Relaxed structures: Cmcm CaTi2O4(001) on I4/mcm CuAl2(110)

7 cells of CaTi2O4(001) on 5 of CuAl2(110), with [110] along [1-1-1]; the film is strained by +2.3% and −4.8% in the plane and +1.6% along its normal. The learned potential PET-MAD placed the film on the substrate, for up to three pairs of terminations. DFT then relaxed up to 6 Å on each side of the interface, with the rest of the substrate held and the rest of the film rigid, and the same atoms of each slab alone.

The interface (Al60Ca21Cu30O84Ti42), relaxed in r2SCAN+rVV10:
237
Lattice="-2.3956 4.2355 0 -19.1649 -8.4711 0 0 0 40.32" pbc="T T F"
Al -19.173 -7.723 6.93
Al -19.17 -4.974 6.928
Al -14.379 -4.974 6.928
Al -16.778 -3.487 6.93
Al -11.986 -3.487 6.93
Al -11.983 -0.738 6.928
Al -7.192 -0.738 6.928
Al -2.401 -0.738 6.928
Al -9.591 0.748 6.93
Al -4.8 0.748 6.93
Al -16.774 -6.35 8.179
Al -14.378 -2.114 8.179
Al -9.587 -2.114 8.179
Al -4.796 -2.114 8.179
Al -2.4 2.121 8.179
Cu -20.366 -4.23 9.064
Cu -17.971 -4.231 9.066
Cu -15.575 -4.23 9.064
Cu -13.18 -4.231 9.066
Cu -10.784 -4.23 9.064
Cu -10.784 0.005 9.066
Cu -8.388 0.005 9.064
Cu -5.993 0.005 9.066
Cu -3.597 0.005 9.064
Cu -1.202 0.005 9.066
Al -19.17 -6.348 9.767
Al -14.379 -6.348 9.767
Al -11.984 -2.112 9.767
Al -7.192 -2.112 9.767
Al -4.797 2.123 9.767
Al -16.771 -5.002 11.16
Al -11.98 -5.002 11.16
Al -19.168 -3.454 11.162
Al -14.377 -3.455 11.162
Al -9.586 -3.454 11.162
Al -9.585 -0.767 11.16
Al -4.793 -0.767 11.16
Al -7.19 0.781 11.162
Al -2.399 0.781 11.162
Al -2.398 3.469 11.16
Al -19.165 -6.353 12.487
Al -14.374 -6.353 12.487
Al -11.978 -2.118 12.487
Al -7.187 -2.118 12.487
Al -4.791 2.118 12.487
Cu -13.202 -4.226 13.247
Cu -10.814 -4.217 13.228
Cu -10.809 0.021 13.225
Cu -8.389 0.015 13.242
Cu -1.161 -0.024 13.244
Cu -20.33 -4.248 13.25
Cu -17.947 -4.242 13.273
Cu -15.578 -4.241 13.276
Cu -5.971 0.01 13.265
Cu -3.564 -0.015 13.269
Al -14.391 -2.099 13.977
Al -9.62 -2.098 13.976
Al -2.36 2.092 13.995
Al -16.757 -6.37 14.073
Al -4.777 -2.111 14.054
Al -12.046 -3.374 15.325
Al -2.346 -0.82 15.335
Al -7.175 -0.679 15.325
Al -9.622 0.759 15.274
Al -19.05 -7.8 15.378
Al -19.062 -5.058 15.376
Al -14.389 -4.973 15.403
Al -12.076 -0.632 15.352
Al -4.73 0.654 15.415
Al -16.76 -3.485 15.452
Al -14.432 -1.988 16.629
Al -9.758 -1.991 16.677
Al -2.21 1.968 16.676
Al -7.098 2.102 16.738
Al -16.673 -6.447 16.837
Cu -1.063 -0.174 17.361
Cu -8.416 0.025 17.392
Cu -10.885 0.127 17.401
Cu -20.233 -4.437 17.473
Cu -13.227 -4.054 17.481
Cu -10.884 -3.995 17.482
Al -7.219 -2.113 17.549
Cu -17.886 -4.351 17.64
Cu -15.557 -4.258 17.563
Cu -3.486 -0.066 17.554
Cu -5.947 -0.024 17.629
Al -4.676 2.05 17.841
Al -12.156 -1.884 18.024
Al -19.084 -6.583 18.175
Al -14.177 -6.234 18.186
O -19.224 -7.397 19.817
O -15.665 -2.211 19.795
O -12.383 -1.683 19.811
O -16.186 -6.989 19.929
O -9.308 -1.092 19.904
O -6.222 -0.363 19.855
O -3.205 0.297 19.852
Ti -13.76 -3.274 20.141
Ti -4.451 -1.294 20.118
Ti -3.825 3.598 20.101
Ti -19.845 -4.256 20.169
Ti -16.859 -3.858 20.26
Ti -10.557 -2.657 20.265
Ti -7.546 -1.972 20.268
O -2.084 2.804 20.945
O -11.997 -3.983 21.02
O -8.847 -3.4 21.041
O -8.177 1.492 20.976
O -5.125 2.161 21.033
O -18.176 -5.13 21.087
O -15.095 -4.558 21.054
Ti -19.517 -6.582 21.537
Ti -13.31 -5.459 21.499
Ti -12.609 -0.67 21.491
Ti -9.479 -0.057 21.476
Ti -6.415 0.624 21.467
Ti -3.36 1.269 21.461
Ti -16.383 -6.069 21.553
O -13.936 -2.234 21.864
O -10.809 -1.653 21.943
O -4.639 -0.375 21.895
O -1.579 0.288 21.908
O -17.715 -7.617 21.96
O -16.996 -2.813 21.974
O -7.695 -0.991 21.964
Ca -2.93 -1.092 23.335
O -19.579 -6.096 23.445
O -13.394 -4.923 23.431
O -10.314 -4.344 23.418
Ca -18.34 -4.137 23.391
Ca -15.252 -3.531 23.366
Ca -12.174 -2.947 23.351
Ca -9.078 -2.359 23.377
Ca -5.991 -1.725 23.36
O -9.609 0.513 23.427
O -6.527 1.14 23.427
O -3.463 1.757 23.423
Ca -2.271 3.759 23.359
O -16.481 -5.507 23.465
O -17.655 -7.691 24.851
O -16.971 -2.85 24.851
O -13.891 -2.245 24.851
O -10.811 -1.64 24.851
O -7.731 -1.035 24.851
O -4.651 -0.43 24.851
O -1.571 0.175 24.851
Ti -19.446 -6.677 25.282
Ti -16.366 -6.072 25.282
Ti -13.286 -5.467 25.282
Ti -12.601 -0.626 25.282
Ti -9.521 -0.021 25.282
Ti -6.441 0.584 25.282
Ti -3.361 1.189 25.282
O -18.119 -5.257 25.933
O -15.039 -4.652 25.933
O -11.959 -4.047 25.933
O -8.879 -3.442 25.933
O -8.194 1.399 25.933
O -5.114 2.004 25.933
O -2.034 2.609 25.933
Ti -19.872 -4.439 26.579
Ti -16.792 -3.834 26.579
Ti -13.712 -3.229 26.579
Ti -10.632 -2.624 26.579
Ti -7.552 -2.019 26.579
Ti -4.472 -1.414 26.579
Ti -3.787 3.427 26.579
O -19.267 -7.662 27.009
O -16.187 -7.057 27.009
O -15.502 -2.216 27.009
O -12.422 -1.611 27.009
O -9.342 -1.006 27.009
O -6.262 -0.401 27.009
O -3.182 0.204 27.009
Ca -17.909 -6.369 28.477
Ca -14.829 -5.764 28.477
Ca -11.749 -5.159 28.477
O -19.77 -4.979 28.477
O -16.69 -4.374 28.477
O -13.61 -3.769 28.477
O -10.529 -3.164 28.477
O -7.449 -2.559 28.477
Ca -11.065 -0.318 28.477
Ca -7.985 0.287 28.477
Ca -4.905 0.892 28.477
Ca -1.825 1.497 28.477
O -6.765 2.282 28.477
O -3.685 2.887 28.477
O -19.264 -7.662 29.93
O -16.184 -7.057 29.93
O -15.499 -2.217 29.93
O -12.42 -1.612 29.93
O -9.339 -1.007 29.93
O -6.259 -0.402 29.93
O -3.179 0.204 29.93
Ti -19.87 -4.437 30.342
Ti -16.79 -3.832 30.342
Ti -13.71 -3.227 30.342
Ti -10.63 -2.622 30.342
Ti -7.55 -2.017 30.342
Ti -4.47 -1.412 30.342
Ti -3.785 3.429 30.342
O -18.117 -5.256 31
O -15.037 -4.651 31
O -11.957 -4.045 31
O -8.877 -3.44 31
O -8.193 1.4 31
O -5.113 2.005 31
O -2.033 2.61 31
Ti -19.443 -6.679 31.677
Ti -16.363 -6.074 31.677
Ti -13.283 -5.469 31.677
Ti -12.598 -0.628 31.677
Ti -9.518 -0.023 31.677
Ti -6.438 0.582 31.677
Ti -3.358 1.187 31.677
O -17.654 -7.71 32.119
O -16.969 -2.869 32.119
O -13.889 -2.264 32.119
O -10.809 -1.659 32.119
O -7.729 -1.054 32.119
O -4.649 -0.449 32.119
O -1.569 0.156 32.119
O -19.557 -6.067 33.436
O -16.477 -5.462 33.436
O -13.397 -4.857 33.436
Ca -18.307 -4.254 33.412
O -10.317 -4.252 33.436
Ca -15.227 -3.649 33.412
Ca -12.147 -3.044 33.412
Ca -9.067 -2.439 33.412
Ca -5.987 -1.834 33.412
Ca -2.907 -1.229 33.412
O -9.633 0.588 33.436
O -6.552 1.194 33.436
O -3.472 1.799 33.436
Ca -2.222 3.612 33.412
